Relaxed structures: Pm-3m RbGeI3(100) on Fd-3m Ge(100)

2 cells of RbGeI3(100) on 4 of Ge(100), with [001] along [001]; the film is strained by −2.9% and −2.9% in the plane and +1.0% along its normal. The learned potential PET-MAD placed the film on the substrate, for up to three pairs of terminations. DFT then relaxed up to 6 Å on each side of the interface, with the rest of the substrate held and the rest of the film rigid, and the same atoms of each slab alone.

The interface (72 Ge, 8 H, 24 I and 8 Rb atoms), relaxed in r2SCAN+rVV10:
112
Lattice="4.0008 4.0008 0 -8.0016 8.0016 0 0 0 61.44" pbc="T T F"
H -1.188 2.007 6.728
H 1.194 2.016 6.723
H -5.189 6.008 6.728
H -2.807 6.016 6.723
H -1.188 6.008 6.728
H 1.194 6.016 6.723
H -5.189 10.009 6.728
H -2.807 10.017 6.723
Ge 0.005 2.009 7.667
Ge -3.996 6.01 7.667
Ge 0.005 6.01 7.667
Ge -3.996 10.011 7.667
Ge 0.003 0.008 9.044
Ge -3.997 4.009 9.044
Ge 0.003 4.009 9.044
Ge -3.997 8.01 9.044
Ge -1.997 4.005 10.453
Ge 2.004 4.005 10.453
Ge -5.998 8.006 10.453
Ge -1.997 8.006 10.453
Ge -2 2.005 11.874
Ge 2.001 2.005 11.874
Ge -6 6.005 11.874
Ge -2 6.005 11.874
Ge 0 2 13.291
Ge -4.001 6.001 13.291
Ge 0 6.001 13.291
Ge -4.001 10.002 13.291
Ge 0 0 14.706
Ge -4.001 4.001 14.706
Ge 0 4.001 14.706
Ge -4.001 8.002 14.706
Ge -2 4.001 16.12
Ge 2 4.001 16.12
Ge -6.001 8.002 16.12
Ge -2 8.002 16.12
Ge -2 2 17.535
Ge 2 2 17.535
Ge -6.001 6.001 17.535
Ge -2 6.001 17.535
Ge 0 2 18.949
Ge -4.001 6.001 18.949
Ge 0 6.001 18.949
Ge -4.001 10.002 18.949
Ge 0 0 20.363
Ge -4.001 4.001 20.363
Ge 0 4.001 20.363
Ge -4.001 8.002 20.363
Ge -2 4.001 21.778
Ge 2 4.001 21.778
Ge -6.001 8.002 21.778
Ge -2 8.002 21.778
Ge -2 2 23.192
Ge 2 2 23.192
Ge -6.001 6.001 23.192
Ge -2 6.001 23.192
Ge 0.001 2.018 24.603
Ge 0.001 5.925 24.628
Ge -4.012 5.988 24.563
Ge -3.992 10.035 24.635
Ge -0.046 7.975 25.94
Ge -4.049 7.963 25.964
Ge 0.05 0.078 26.057
Ge 0.082 3.943 26.135
Ge -2.086 3.958 27.364
Ge -2.052 8.012 27.35
Ge -5.932 8.183 27.496
Ge 2.15 3.82 27.596
Ge -2.627 10.068 28.557
Ge 1.57 5.949 28.747
Ge -1.925 5.974 28.739
Ge -5.265 9.956 29.268
I -4.37 5.89 30.252
I -0.409 2.758 30.437
Ge -0.22 5.649 30.54
I -4.054 11.479 33.478
I -0.027 7.539 33.55
Rb -4.095 7.535 33.942
Rb -0.026 3.48 34.065
I -2.045 5.492 36.506
I 1.956 5.492 36.506
Ge -0.044 7.492 36.506
I -6.045 9.493 36.506
I -2.045 9.493 36.506
Ge -4.045 11.493 36.506
Rb -0.044 3.491 39.448
Rb -4.045 7.492 39.448
I -0.044 7.492 39.448
I -4.045 11.493 39.448
I -2.045 5.492 42.39
I 1.956 5.492 42.39
Ge -0.044 7.492 42.39
I -6.045 9.493 42.39
I -2.045 9.493 42.39
Ge -4.045 11.493 42.39
Rb -0.044 3.491 45.331
Rb -4.045 7.492 45.331
I -0.044 7.492 45.331
I -4.045 11.493 45.331
I -2.045 5.492 48.273
I 1.956 5.492 48.273
Ge -0.044 7.492 48.273
I -6.045 9.493 48.273
I -2.045 9.493 48.273
Ge -4.045 11.493 48.273
Rb -3.972 7.422 50.923
Rb -0.063 3.507 51.178
I -0.13 7.581 51.229
I -3.832 11.29 51.287
I 2.014 5.437 53.952
Ge -4.102 11.561 54.056
I -5.633 9.083 54.248

The strained slab of Pm-3m RbGeI3(100) alone (8 Ge, 24 I and 8 Rb atoms), relaxed in r2SCAN+rVV10:
40
Lattice="4.0008 4.0008 0 -8.0016 8.0016 0 0 0 38.4" pbc="T T F"
I -1.058 3.628 7.327
I -3.922 6.471 7.331
Ge -3.713 3.818 7.438
I -0.129 7.386 10.236
I -4.035 11.468 10.406
Rb 0.053 3.375 10.745
Rb -4.115 7.534 10.761
I -2.032 5.469 13.336
I 1.968 5.469 13.336
Ge -0.032 7.469 13.336
I -6.033 9.47 13.336
I -2.032 9.47 13.336
Ge -4.033 11.47 13.336
Rb -0.032 3.468 16.277
Rb -4.033 7.469 16.277
I -0.032 7.469 16.277
I -4.033 11.47 16.277
I -2.032 5.469 19.219
I 1.968 5.469 19.219
Ge -0.032 7.469 19.219
I -6.033 9.47 19.219
I -2.032 9.47 19.219
Ge -4.033 11.47 19.219
Rb -0.032 3.468 22.161
Rb -4.033 7.469 22.161
I -0.032 7.469 22.161
I -4.033 11.47 22.161
I -2.032 5.469 25.102
I 1.968 5.469 25.102
Ge -0.032 7.469 25.102
I -6.033 9.47 25.102
I -2.032 9.47 25.102
Ge -4.033 11.47 25.102
Rb -3.96 7.399 27.753
Rb -0.051 3.484 28.008
I -0.118 7.558 28.058
I -3.82 11.267 28.116
I 2.027 5.414 30.781
Ge -4.09 11.538 30.885
I -5.621 9.06 31.077
